Relaxed point defects in ZnLi4Ge2Te3S4 (Cc)

Each is one defect in a periodic cell, named by the atoms that it adds and removes. Nearby atoms may have rearranged, and its site needn't be the most stable one. Unless it was free, the lattice is the bulk crystal's, which may come from another functional.

Li in place of one Te atom (Ge8Li17S16Te11Zn4, charge -3), loosely relaxed in r2SCAN+rVV10:
56
Lattice="-8.9045 3.538 -0.0103 0.4029 0 -10.4773 -8.9045 -10.6139 -0.0103" pbc="T T T"
Zn -8.389 -9.529 -10.38
S -5.238 1.492 -10.276
S -5.453 -5.711 -9.959
Zn -8.873 -2.354 -10.03
Li -4.758 -0.774 -9.762
S -6.761 -1.989 -9.709
S -10.342 -8.584 -9.457
Li -13.734 -4.413 -9.515
S -10.706 -1.265 -9.325
Li -10.221 1.065 -8.9
Li -10.285 -6.146 -8.83
S -15.494 -6.045 -8.843
Ge -5.977 2.451 -8.436
Ge -6.188 -4.33 -8.275
S -3.007 -1.032 -8.032
S -11.888 -4.582 -7.945
Ge -2.133 0.948 -7.617
Ge -11.173 -2.55 -7.494
Te -7.857 0.972 -7.478
Li -6.722 -1.599 -7.28
Te -8.101 -6.064 -7.243
Li -6.971 -8.424 -6.715
Te -12.952 -8.136 -6.608
Te -4.083 -4.767 -6.291
Te -9.08 -2.29 -5.937
Li -3.246 -2.19 -5.916
Li -12.387 -5.39 -5.76
Te -9.262 -9.583 -5.727
S -5.403 -1.656 -5.228
Zn -8.468 2.077 -5.135
Zn -8.572 -4.786 -5.035
S -14.456 -4.741 -4.838
Li -4.896 0.553 -4.553
Li -11.064 -1.243 -4.349
S -10.613 -5.646 -4.17
S -10.48 1.111 -4.191
Li -5.061 -6.101 -4.036
S -6.882 1.362 -3.719
Li -10.333 -8.077 -3.607
S -6.829 -4.532 -3.547
Ge -6.605 -2.187 -3.356
Ge -15.311 -6.069 -3.207
Li -8.523 0.007 -2.896
S -3.077 0.884 -2.904
S -11.973 -2.479 -2.588
Ge -2.422 -1.178 -2.459
Ge -11.33 -4.578 -2.323
Te -8.215 -7.992 -1.907
Li -6.899 2.318 -1.651
Te -4.478 -2.393 -1.467
Li -7.197 -5.491 -1.396
Te -13.218 -5.977 -1.295
Li -12.391 -8.629 -0.771
Te -9.468 2.093 -0.662
Te -9.583 -4.732 -0.455
Li -12.798 -1.487 -0.549

Li in place of one Te atom (Ge8Li17S16Te11Zn4, charge +2, atomic moments summing to 0.6 μB), loosely relaxed in r2SCAN+rVV10:
56
Lattice="-8.9045 3.538 -0.0103 0.4029 0 -10.4773 -8.9045 -10.6139 -0.0103" pbc="T T T"
Zn -8.498 -2.601 -10.445
Zn -8.268 -9.022 -10.273
S -5.338 -5.706 -10.264
S -5.526 1.204 -10.087
Li -7.557 -0.107 -9.777
S -10.377 -8.493 -9.609
Li -13.647 -4.417 -9.646
Li -4.744 -1.053 -9.582
S -10.266 -1.294 -9.528
Li -10.33 -6.078 -8.891
S -15.437 -5.987 -8.928
S -6.638 -2.494 -8.942
Li -10.265 0.962 -8.64
Ge -6.05 -4.647 -8.483
Ge -6.067 2.504 -8.372
S -11.835 -4.404 -8.075
S -2.924 -0.927 -8.089
Ge -11.078 -9.52 -7.742
Ge -11.038 -2.399 -7.717
Te -7.986 -5.937 -7.394
Te -7.908 1.148 -7.171
Li -7.018 -8.427 -6.839
Te -12.925 -7.916 -6.775
Li -6.875 -1.475 -6.754
Te -4.136 -4.568 -6.677
Li -3.408 -2.005 -6.071
Li -12.329 -5.207 -5.897
Te -9.423 -9.16 -5.841
Te -9.362 -2.134 -5.783
Zn -8.739 -4.629 -5.185
S -14.509 -4.917 -4.98
Zn -8.843 2.625 -5.033
S -5.34 -1.245 -4.729
Li -5.253 1.27 -4.699
Li -5.124 -6.163 -4.385
S -10.632 -5.729 -4.331
S -1.8 -2.089 -4.277
S -6.91 -4.622 -3.759
Li -10.713 -8.087 -3.638
Li -10.643 -0.954 -3.599
S -7.005 2.565 -3.627
Ge -3.494 -1.042 -3.268
Ge -15.203 -5.974 -3.187
Ge -6.392 -2.559 -2.97
S -12.192 -2.613 -2.822
S -3.622 1.103 -2.84
Ge -11.37 -4.623 -2.532
Te -8.286 -8.188 -2.151
Te -8.371 -0.959 -2.003
Li -6.327 1.038 -1.964
Li -7.23 -5.695 -1.652
Te -13.271 -6.084 -1.433
Te -4.185 -2.532 -1.274
Li -12.644 -8.819 -0.575
Te -9.636 -4.958 -0.633
Li -12.439 -1.726 -0.636

Li in place of one Zn atom (Ge8Li17S16Te12Zn3, charge -1), loosely relaxed in r2SCAN+rVV10:
56
Lattice="-8.9045 3.538 -0.0103 0.4029 0 -10.4773 -8.9045 -10.6139 -0.0103" pbc="T T T"
Zn -8.477 -2.434 -10.378
Li -8.472 -9.501 -10.275
S -5.352 -5.778 -10.174
S -5.363 1.29 -10.159
Li -13.722 -4.533 -9.612
Li -4.815 -0.979 -9.607
S -10.468 -8.41 -9.492
S -10.385 -1.363 -9.486
S -15.424 -6.073 -8.908
Li -10.28 -6.087 -8.869
S -6.614 -2.529 -8.935
Li -10.28 1.03 -8.857
Ge -6.063 -4.646 -8.423
Ge -6.023 2.46 -8.404
S -11.892 -4.517 -8.031
S -3.009 -0.968 -8.013
Ge -11.139 -9.538 -7.725
Ge -11.113 -2.497 -7.699
Te -7.958 -5.987 -7.317
Te -7.959 1.126 -7.326
Li -6.976 -8.528 -6.853
Li -7.022 -1.394 -6.856
Te -4.109 -4.545 -6.651
Te -13.044 -8.153 -6.582
Te -9.377 -9.268 -5.854
Li -12.327 -5.501 -5.904
Li -3.457 -1.858 -5.864
Te -9.382 -2.213 -5.831
Zn -8.663 -4.637 -5.135
Zn -8.653 2.469 -5.147
S -14.415 -4.842 -5.004
S -5.601 -1.312 -4.953
Li -5.04 -6.113 -4.364
S -10.569 -5.726 -4.29
S -1.67 -2.175 -4.314
Li -5.061 0.952 -4.327
S -6.826 -4.554 -3.681
S -6.812 2.564 -3.69
Li -10.434 -8.118 -3.614
Li -10.455 -0.993 -3.614
Ge -15.181 -5.908 -3.237
Ge -6.294 -2.429 -3.187
S -12.097 -2.562 -2.798
S -3.199 0.945 -2.791
Ge -11.326 -4.604 -2.496
Ge -2.392 -1.086 -2.481
Te -8.152 -8.161 -2.101
Te -8.169 -1.038 -2.046
Li -7.197 -5.684 -1.603
Li -7.205 1.524 -1.562
Te -13.231 -6.066 -1.453
Te -4.328 -2.548 -1.439
Li -12.556 -8.755 -0.63
Te -9.58 -4.875 -0.59
Li -12.539 -1.65 -0.63
Te -9.627 2.149 -0.589

Li in place of one Ge atom (Ge7Li17S16Te12Zn4, charge -3), loosely relaxed in r2SCAN+rVV10:
56
Lattice="-8.9045 3.538 -0.0103 0.4029 0 -10.4773 -8.9045 -10.6139 -0.0103" pbc="T T T"
Zn -8.467 -2.41 -10.458
Zn -8.456 -9.459 -10.366
S -5.311 -5.728 -10.153
S -5.356 1.288 -10.162
Li -13.721 -4.472 -9.614
Li -4.788 -1.031 -9.638
S -10.378 -8.378 -9.477
S -10.382 -1.436 -9.464
Li -10.291 0.998 -9.099
S -15.488 -6.044 -8.921
S -6.638 -2.515 -8.943
Li -10.335 -6.011 -8.824
Ge -6.037 -4.594 -8.399
Ge -6.081 2.419 -8.416
S -2.901 -0.965 -8.086
S -11.97 -4.499 -7.977
Ge -11.112 -9.556 -7.713
Ge -11.134 -2.466 -7.631
Te -7.976 -5.962 -7.382
Te -8.04 1.152 -7.351
Li -7.019 -8.452 -6.851
Li -6.998 -1.368 -6.838
Te -13.031 -8.091 -6.661
Te -4.121 -4.505 -6.579
Li -12.358 -5.463 -5.861
Li -3.474 -1.747 -5.883
Te -9.368 -9.276 -5.832
Te -9.394 -2.246 -5.776
S -5.521 -1.182 -5.163
Zn -8.677 2.417 -5.096
S -14.498 -4.964 -4.962
Zn -8.576 -4.704 -5.033
Li -5.161 -6.188 -4.362
S -10.617 -5.752 -4.282
S -1.693 -2.137 -4.267
Li -5.004 0.858 -4.338
S -6.807 -4.716 -3.72
Li -10.419 -8.094 -3.584
S -6.825 2.479 -3.644
Li -10.523 -0.978 -3.524
Li -6.247 -2.464 -3.418
Ge -15.212 -6.013 -3.158
S -12.194 -2.62 -2.79
S -3.147 1.007 -2.755
Ge -11.332 -4.61 -2.482
Ge -2.445 -1.078 -2.4
Te -8.3 -1.189 -2.084
Te -8.126 -8.086 -2.021
Li -7.143 -5.486 -1.605
Li -7.248 1.191 -1.599
Te -13.244 -6.094 -1.406
Te -4.291 -2.472 -1.378
Li -12.503 -1.489 -0.655
Li -12.535 -8.751 -0.615
Te -9.625 -4.942 -0.557
Te -9.465 2.311 -0.622

Li in place of one Ge atom (Ge7Li17S16Te12Zn4, charge -2, atomic moments summing to 0.6 μB), loosely relaxed in r2SCAN+rVV10:
56
Lattice="-8.9045 3.538 -0.0103 0.4029 0 -10.4773 -8.9045 -10.6139 -0.0103" pbc="T T T"
Zn -8.411 -9.591 -10.398
Zn -8.534 -2.409 -10.331
S -5.34 -5.752 -10.157
S -5.309 1.269 -10.128
Li -13.732 -4.485 -9.613
Li -4.775 -1.033 -9.589
S -10.316 -8.48 -9.518
S -10.45 -1.393 -9.445
Li -10.251 1.001 -9.004
S -15.487 -6.084 -8.933
Li -10.338 -6.062 -8.861
S -6.639 -2.525 -8.933
Ge -6.075 -4.629 -8.407
Ge -6.048 2.405 -8.389
S -2.895 -0.987 -8.064
S -11.96 -4.499 -7.992
Ge -11.076 -9.581 -7.718
Ge -11.177 -2.465 -7.624
Te -8.008 -5.989 -7.361
Te -8.01 1.128 -7.345
Li -7.01 -8.478 -6.858
Li -6.963 -1.365 -6.84
Te -12.962 -8.066 -6.686
Te -4.177 -4.519 -6.579
Li -12.363 -5.415 -5.857
Li -3.52 -1.76 -5.883
Te -9.357 -9.293 -5.828
Te -9.365 -2.264 -5.821
Zn -8.619 -4.726 -5.056
S -5.537 -1.082 -5.131
Zn -8.688 2.402 -5.11
S -14.496 -4.884 -4.958
Li -4.924 0.955 -4.376
Li -5.231 -6.101 -4.308
S -10.636 -5.749 -4.273
S -1.716 -2.18 -4.292
S -6.913 -4.626 -3.651
S -6.784 2.51 -3.706
Li -10.423 -8.097 -3.604
Li -10.512 -1.031 -3.63
Li -6.142 -2.464 -3.482
Ge -15.181 -5.988 -3.182
S -12.186 -2.586 -2.803
S -3.116 0.985 -2.74
Ge -11.35 -4.59 -2.485
Ge -2.49 -1.121 -2.442
Te -8.156 -8.151 -2.024
Te -8.372 -0.981 -1.933
Li -7.194 -5.559 -1.584
Li -7.012 1.331 -1.631
Te -13.23 -6.084 -1.413
Te -4.373 -2.446 -1.379
Li -12.564 -1.472 -0.666
Te -9.462 2.126 -0.679
Li -12.509 -8.763 -0.61
Te -9.636 -4.87 -0.566

Zn in place of one S atom (Ge8Li16S15Te12Zn5, charge +2), loosely relaxed in r2SCAN+rVV10:
56
Lattice="-8.9045 3.538 -0.0103 0.4029 0 -10.4773 -8.9045 -10.6139 -0.0103" pbc="T T T"
Zn -8.549 -9.409 -10.265
S -5.353 -5.637 -10.31
Li -5.279 -1.116 -10.211
S -5.708 1.213 -10.09
S -10.155 -1.391 -9.675
Li -8.003 -0.024 -9.704
Li -13.815 -4.389 -9.619
S -10.459 -8.382 -9.406
S -6.763 -2.429 -8.951
S -15.55 -6.058 -8.894
Li -10.359 -5.986 -8.678
Ge -5.959 -4.482 -8.553
Zn -1.779 -1.626 -8.343
Ge -6.211 2.449 -8.305
S -11.995 -4.241 -7.991
Ge -10.961 -2.321 -7.801
Ge -2.22 0.819 -7.741
Te -7.715 -5.906 -7.318
Te -3.662 -3.731 -7.331
Te -8.268 1.24 -7.137
Li -7.032 -8.522 -6.783
Li -7.119 -1.388 -6.806
Te -13.105 -8.287 -6.662
Li -12.4 -5.426 -5.889
Te -9.498 -9.09 -5.82
Te -9.435 -2.18 -5.776
Li -3.569 -2.019 -5.285
Zn -8.707 -4.638 -5.19
S -14.517 -4.872 -4.916
S -5.675 -1.196 -4.944
Zn -8.766 2.772 -4.916
S -10.598 -5.753 -4.328
Li -5.099 1.03 -4.256
Li -5.112 -6.19 -4.22
S -1.623 -2.043 -4.038
S -6.846 -4.524 -3.749
Li -10.533 -0.961 -3.583
S -6.878 2.563 -3.625
Li -10.585 -8.085 -3.506
Ge -6.313 -2.424 -3.238
Ge -15.204 -5.946 -3.131
S -12.096 -2.6 -2.815
S -3.363 1.03 -2.584
Ge -11.347 -4.646 -2.53
Ge -2.588 -0.983 -2.317
Te -8.215 -1.124 -2.059
Te -8.244 -8.199 -2.017
Li -7.279 -5.654 -1.66
Li -7.441 1.562 -1.569
Te -4.349 -2.707 -1.488
Te -13.271 -6.03 -1.389
Te -9.679 -5.095 -0.585
Li -12.428 -1.844 -0.608
Li -12.753 -8.677 -0.429
Te -9.882 2.246 -0.282
Zn -8.893 -2.743 -0.05

Zn in place of one S atom (Ge8Li16S15Te12Zn5, charge +4), loosely relaxed in r2SCAN+rVV10:
56
Lattice="-8.9045 3.538 -0.0103 0.4029 0 -10.4773 -8.9045 -10.6139 -0.0103" pbc="T T T"
Zn -8.631 -9.623 -10.462
S -5.421 -5.649 -10.199
S -5.471 1.151 -10.116
Li -4.668 -1.144 -10.015
Li -14.021 -4.455 -9.689
S -10.486 -8.427 -9.637
S -15.687 -6.128 -9.017
S -6.615 -2.407 -8.921
Li -10.366 -6.125 -8.798
Li -10.368 1.147 -8.845
Ge -6.166 2.443 -8.485
Ge -6.157 -4.634 -8.409
S -3.091 -0.909 -8.106
S -12.236 -4.707 -7.955
Ge -11.152 -9.481 -7.813
Li -5.255 -0.053 -7.624
Te -7.997 -6.039 -7.343
Te -8.115 1.094 -7.283
Ge -11.556 -2.838 -7.247
Li -6.994 -8.588 -6.873
Zn -7.488 -1.468 -6.943
Te -13.169 -8.173 -6.659
Te -4.101 -4.372 -6.732
Te -9.455 -9.205 -5.92
Li -3.332 -1.591 -5.853
Li -12.506 -5.63 -5.68
Te -9.564 -2.404 -5.744
S -5.709 -1.546 -5.339
Zn -8.721 -4.89 -5.105
Zn -8.691 2.588 -5.066
S -14.573 -4.789 -4.952
Li -5.285 0.82 -4.365
Li -5.139 -6.112 -4.308
S -1.651 -2.142 -4.35
S -10.643 -5.84 -4.217
S -6.835 2.608 -3.708
Li -10.631 -8.218 -3.626
S -6.951 -4.658 -3.627
Li -10.533 -0.884 -3.572
Ge -6.315 -2.546 -3.394
Ge -15.251 -5.882 -3.185
S -12.086 -2.573 -2.959
S -3.407 0.873 -2.856
Ge -2.465 -1.075 -2.555
Ge -11.393 -4.603 -2.51
Te -8.048 -0.963 -2.332
Te -8.353 -8.209 -2.073
Te -4.318 -2.712 -1.693
Li -7.175 1.582 -1.59
Li -7.479 -5.698 -1.458
Te -13.331 -5.98 -1.394
Li -12.661 -1.836 -0.833
Li -12.712 -8.704 -0.716
Te -9.69 2.051 -0.634
Te -9.831 -4.611 -0.402
Zn -8.366 -2.539 -0.348

Zn in place of one S atom (Ge8Li16S15Te12Zn5, charge -2), loosely relaxed in r2SCAN+rVV10:
56
Lattice="-8.9045 3.538 -0.0103 0.4029 0 -10.4773 -8.9045 -10.6139 -0.0103" pbc="T T T"
Li -5.771 -1.121 -10.476
Zn -8.394 -9.457 -10.376
Zn -8.515 -2.616 -10.408
S -5.379 -5.777 -10.152
S -5.33 1.126 -9.791
S -10.402 -1.535 -9.555
S -10.231 -8.345 -9.541
Li -13.689 -4.478 -9.534
S -15.444 -5.999 -9.054
Li -10.838 0.778 -9.121
S -6.762 -2.58 -8.88
Li -10.397 -6.158 -8.546
Ge -6.032 -4.634 -8.38
S -11.958 -4.43 -7.852
Zn -4.362 0.325 -7.857
Ge -6.325 2.549 -7.944
Ge -10.851 -9.652 -7.778
Ge -11.078 -2.438 -7.626
Te -8.856 1.135 -7.312
Te -7.859 -6.043 -7.217
Li -7.209 -1.067 -7.009
Li -15.735 -5.028 -6.887
Te -12.531 -7.795 -6.688
Te -3.984 -4.274 -6.731
Li -2.825 -1.631 -6.13
S -5.052 -0.803 -6.1
Te -9.17 -9.282 -5.766
Li -12.203 -5.318 -5.686
Te -9.294 -2.301 -5.725
Zn -8.557 -4.709 -5.023
Zn -8.664 2.399 -5.039
S -14.39 -4.915 -4.911
Li -4.805 1.107 -4.655
Li -5.046 -6.132 -4.315
S -10.484 -5.788 -4.165
S -1.695 -2.164 -4.09
Li -10.6 -8.225 -3.72
S -6.772 -4.63 -3.565
S -6.763 2.413 -3.628
Li -10.401 -1.016 -3.536
Ge -6.1 -2.388 -3.415
Ge -15.165 -6.046 -3.189
S -12.05 -2.652 -2.785
S -3.32 0.916 -2.686
Ge -11.289 -4.684 -2.404
Ge -2.461 -1.083 -2.296
Te -8.207 -8.245 -2.16
Te -8.131 -1.191 -1.984
Li -7.271 -5.713 -1.536
Te -13.253 -6.083 -1.361
Li -7.243 1.386 -1.412
Te -4.297 -2.634 -1.268
Li -12.574 -1.742 -0.652
Li -12.569 -8.792 -0.471
Te -9.664 -5.046 -0.44
Te -9.659 2.25 -0.378

Zn in place of one S atom (Ge8Li16S15Te12Zn5, charge -4), relaxed in r2SCAN+rVV10:
56
Lattice="-8.9045 3.538 -0.0103 0.4029 0 -10.4773 -8.9045 -10.6139 -0.0103" pbc="T T T"
Zn -8.556 -2.493 -10.295
Zn -8.422 -9.348 -10.225
S -5.311 -5.674 -10.089
S -4.965 0.782 -10.141
Li -13.692 -4.402 -9.475
S -10.31 -8.269 -9.438
S -10.447 -1.481 -9.418
S -15.409 -5.95 -9.003
Li -10.616 0.871 -8.976
Zn -3.726 -0.992 -8.89
S -6.723 -2.5 -8.844
Li -10.27 -6.045 -8.641
Ge -6.164 2.264 -8.453
Ge -6.02 -4.569 -8.297
S -11.904 -4.504 -7.828
Ge -2.164 0.944 -7.703
Ge -11.067 -2.478 -7.506
Te -7.856 -6.08 -7.245
Te -8.627 1.182 -7.165
Li -7.072 -1.05 -6.922
Li -15.739 -5.11 -6.827
Te -12.929 -8.015 -6.685
Te -4.034 -4.464 -6.49
Li -2.942 -1.812 -6.214
Te -9.25 -9.117 -5.773
Li -12.302 -5.573 -5.757
Te -9.193 -2.34 -5.645
S -5.112 -1.094 -5.621
Zn -8.568 -4.819 -5.009
Zn -8.599 2.613 -5.009
S -14.386 -4.91 -4.848
Li -4.876 1.026 -4.536
Li -13.894 -2.619 -4.325
S -10.557 -5.785 -4.168
S -1.587 -2.036 -4.17
Ge -6.39 -2.252 -3.893
S -6.727 -4.712 -3.678
Li -10.395 -8.147 -3.591
Li -10.443 -0.91 -3.55
S -6.778 2.487 -3.511
Ge -15.151 -5.989 -3.089
S -3.182 1.034 -2.777
S -12.051 -2.603 -2.731
Ge -11.288 -4.638 -2.385
Ge -2.458 -1.019 -2.382
Te -8.13 -8.121 -2.017
Te -4.436 -2.641 -1.858
Te -8.335 -1.092 -1.869
Li -7.141 -5.547 -1.531
Te -13.219 -6.047 -1.276
Li -7.182 1.317 -1.316
Li -12.402 -8.764 -0.584
Li -12.549 -1.545 -0.624
Te -9.588 -4.955 -0.467
Te -9.698 2.372 -0.376
Li -6.182 -1.354 -0.25

Zn in place of one S atom (Ge8Li16S15Te12Zn5, charge +1, atomic moments summing to 0.6 μB), loosely relaxed in r2SCAN+rVV10:
56
Lattice="-8.9045 3.538 -0.0103 0.4029 0 -10.4773 -8.9045 -10.6139 -0.0103" pbc="T T T"
Zn -8.516 -9.391 -10.282
S -5.476 -5.627 -10.35
S -5.611 1.117 -10.035
S -10.127 -1.399 -9.771
Li -13.87 -4.331 -9.66
Li -4.932 -1.21 -9.697
Li -7.863 -0.184 -9.692
S -10.419 -8.348 -9.432
S -15.521 -6.064 -8.901
S -6.791 -2.458 -8.945
Li -10.54 -5.918 -8.693
Ge -6.011 -4.586 -8.444
Zn -1.655 -1.613 -8.37
Ge -6.145 2.44 -8.303
S -12.088 -4.069 -7.991
Ge -10.98 -2.165 -7.849
Ge -2.16 0.83 -7.779
Te -3.483 -3.427 -7.56
Te -8.028 -5.961 -7.362
Te -8.195 1.236 -7.157
Li -7.109 -8.474 -6.803
Li -7.119 -1.441 -6.788
Te -13.019 -8.235 -6.677
Li -12.396 -5.314 -5.903
Te -9.5 -9.169 -5.764
Te -9.479 -2.135 -5.784
Li -3.512 -2.015 -5.336
Zn -8.753 -4.612 -5.236
S -14.548 -4.904 -4.941
S -5.633 -1.202 -4.945
Zn -8.772 2.681 -4.915
S -10.639 -5.725 -4.319
Li -5.057 1.036 -4.284
Li -5.186 -6.237 -4.164
S -1.633 -2.106 -4.001
S -6.858 -4.503 -3.806
Li -10.58 -1.002 -3.565
S -6.881 2.519 -3.605
Li -10.6 -8.067 -3.521
Ge -6.312 -2.41 -3.235
Ge -15.237 -5.973 -3.148
S -12.159 -2.607 -2.786
S -3.334 1.011 -2.592
Ge -11.391 -4.649 -2.51
Ge -2.572 -1.01 -2.288
Te -8.246 -1.159 -2.096
Te -8.251 -8.184 -2.044
Li -7.344 -5.608 -1.715
Li -7.335 1.445 -1.54
Te -13.316 -6.055 -1.397
Te -4.397 -2.651 -1.426
Te -9.733 -5.111 -0.575
Li -12.527 -1.828 -0.574
Li -12.714 -8.7 -0.441
Te -9.793 2.257 -0.311
Zn -8.854 -2.782 -0.06

Zn in place of one S atom (Ge8Li16S15Te12Zn5, charge +3, atomic moments summing to 0.6 μB), loosely relaxed in r2SCAN+rVV10:
56
Lattice="-8.9045 3.538 -0.0103 0.4029 0 -10.4773 -8.9045 -10.6139 -0.0103" pbc="T T T"
Zn -8.65 -9.634 -10.437
S -5.401 -5.626 -10.21
S -5.473 1.167 -10.087
Li -4.682 -1.144 -9.987
Li -13.967 -4.459 -9.667
S -10.504 -8.459 -9.594
S -15.691 -6.111 -9.017
S -6.587 -2.394 -8.855
Li -10.46 -6.143 -8.791
Li -10.399 1.106 -8.806
Ge -6.163 2.469 -8.452
Ge -6.097 -4.633 -8.374
S -3.115 -0.931 -8.065
S -12.242 -4.737 -7.979
Ge -11.343 -2.741 -7.897
Ge -11.171 -9.509 -7.762
Li -5.287 -0.061 -7.632
Te -8.021 -5.992 -7.395
Te -8.104 1.092 -7.274
Li -7 -8.51 -6.895
Zn -7.457 -1.497 -6.82
Te -4.104 -4.561 -6.719
Te -13.149 -8.139 -6.633
Te -9.441 -9.221 -5.908
Te -9.622 -2.418 -5.901
Li -3.444 -1.937 -5.925
Li -12.459 -5.445 -5.711
Zn -8.742 -4.803 -5.169
S -5.716 -1.415 -5.224
Zn -8.713 2.568 -5.06
S -14.598 -4.795 -4.944
Li -5.115 -6.095 -4.359
S -1.691 -2.142 -4.352
Li -5.219 0.886 -4.347
S -10.628 -5.809 -4.221
S -6.96 -4.622 -3.682
Li -10.505 -0.938 -3.675
S -6.864 2.588 -3.671
Li -10.601 -8.194 -3.63
Ge -6.348 -2.518 -3.358
Ge -15.264 -5.893 -3.176
S -12.092 -2.555 -2.917
S -3.372 0.908 -2.81
Ge -2.497 -1.08 -2.554
Ge -11.38 -4.586 -2.506
Te -8.117 -1 -2.246
Te -8.347 -8.204 -2.037
Te -4.34 -2.701 -1.663
Li -7.214 1.539 -1.558
Li -7.425 -5.678 -1.503
Te -13.323 -5.983 -1.407
Li -12.716 -8.698 -0.678
Li -12.581 -1.822 -0.745
Te -9.73 2.045 -0.614
Te -9.806 -4.67 -0.402
Zn -8.374 -2.568 -0.235

Zn in place of one S atom (Ge8Li16S15Te12Zn5, charge -1, atomic moments summing to 0.6 μB), loosely relaxed in r2SCAN+rVV10:
56
Lattice="-8.9045 3.538 -0.0103 0.4029 0 -10.4773 -8.9045 -10.6139 -0.0103" pbc="T T T"
Zn -8.455 -9.412 -10.375
Zn -8.498 -2.617 -10.408
S -5.338 -5.763 -10.144
S -5.28 1.088 -9.839
S -10.294 -8.305 -9.5
Li -13.67 -4.469 -9.545
S -10.35 -1.519 -9.513
S -15.48 -5.964 -9.035
Li -10.641 0.791 -9.016
S -6.727 -2.563 -8.898
Li -10.315 -6.061 -8.61
Ge -5.998 -4.612 -8.386
Ge -6.221 2.555 -8.148
S -11.948 -4.46 -7.859
Zn -4.423 0.125 -7.908
Ge -10.962 -9.661 -7.805
Ge -11.074 -2.464 -7.618
Te -8.495 1.178 -7.265
Te -7.837 -5.996 -7.232
Li -7.185 -1.202 -6.974
Li -6.944 -8.546 -6.844
Te -12.748 -7.868 -6.657
Te -3.944 -4.256 -6.729
S -5.062 -0.902 -6.063
Li -2.861 -1.602 -6.016
Te -9.333 -9.256 -5.781
Li -12.268 -5.331 -5.697
Te -9.323 -2.273 -5.726
Zn -8.574 -4.698 -5.026
Zn -8.653 2.481 -4.993
S -14.452 -4.92 -4.915
Li -4.907 1.022 -4.6
Li -5.066 -6.149 -4.303
S -10.515 -5.792 -4.199
S -10.531 1.359 -4.105
Li -10.578 -8.192 -3.613
S -6.777 -4.625 -3.596
S -6.783 2.446 -3.59
Li -10.44 -1.035 -3.519
Ge -6.114 -2.387 -3.43
Ge -15.18 -6.019 -3.154
S -12.078 -2.657 -2.773
S -3.326 0.907 -2.711
Ge -11.293 -4.68 -2.425
Ge -2.461 -1.084 -2.322
Te -8.203 -8.181 -2.117
Te -8.167 -1.181 -1.986
Li -7.215 -5.66 -1.533
Te -13.248 -6.093 -1.365
Li -7.292 1.364 -1.444
Te -4.253 -2.657 -1.32
Li -12.517 -1.738 -0.62
Li -12.537 -8.772 -0.527
Te -9.633 -5.044 -0.478
Te -9.67 2.269 -0.383
Li -6.174 -1.171 -0.09

Zn in place of one S atom (Ge8Li16S15Te12Zn5, charge -3, atomic moments summing to 0.6 μB), loosely relaxed in r2SCAN+rVV10:
56
Lattice="-8.9045 3.538 -0.0103 0.4029 0 -10.4773 -8.9045 -10.6139 -0.0103" pbc="T T T"
Zn -8.472 -9.36 -10.262
Zn -8.553 -2.502 -10.296
S -5.291 -5.707 -10.087
S -5.08 0.82 -9.984
Li -13.695 -4.446 -9.493
S -10.344 -8.277 -9.438
S -10.414 -1.445 -9.399
S -15.454 -5.997 -8.981
Li -10.517 0.915 -8.973
S -6.696 -2.543 -8.874
Zn -3.768 -1.042 -8.781
Li -10.258 -6.031 -8.675
Ge -6.073 2.345 -8.382
Ge -6.011 -4.604 -8.304
S -11.902 -4.504 -7.856
Ge -2.199 0.942 -7.704
Ge -11.079 -2.479 -7.526
Te -7.858 -6.067 -7.263
Te -8.337 1.228 -7.227
Li -7.044 -1.14 -6.963
Li -15.794 -5.089 -6.804
Te -12.942 -7.987 -6.621
Te -4.043 -4.493 -6.5
Li -3 -1.843 -6.159
Te -9.31 -9.123 -5.757
Li -12.325 -5.495 -5.753
Te -9.225 -2.286 -5.701
S -5.108 -1.068 -5.679
Zn -8.595 -4.784 -5.039
Zn -8.577 2.635 -5.013
S -14.426 -4.897 -4.845
Li -4.924 1.011 -4.514
Li -5.01 -6.149 -4.301
S -10.566 -5.779 -4.182
S -10.444 1.464 -4.241
Ge -6.373 -2.244 -3.901
S -6.751 -4.673 -3.71
Li -10.414 -8.137 -3.539
Li -10.451 -0.939 -3.537
S -6.785 2.505 -3.501
Ge -15.154 -5.973 -3.068
S -3.218 1.011 -2.757
S -12.066 -2.609 -2.72
Ge -11.285 -4.636 -2.39
Ge -2.437 -1.033 -2.448
Te -8.124 -8.09 -1.993
Te -4.378 -2.657 -1.895
Te -8.322 -1.096 -1.857
Li -7.109 -5.512 -1.543
Te -13.208 -6.067 -1.289
Li -7.208 1.32 -1.328
Li -12.52 -1.56 -0.599
Li -12.465 -8.802 -0.548
Te -9.572 -4.963 -0.482
Te -9.688 2.336 -0.445
Li -6.153 -1.375 -0.264
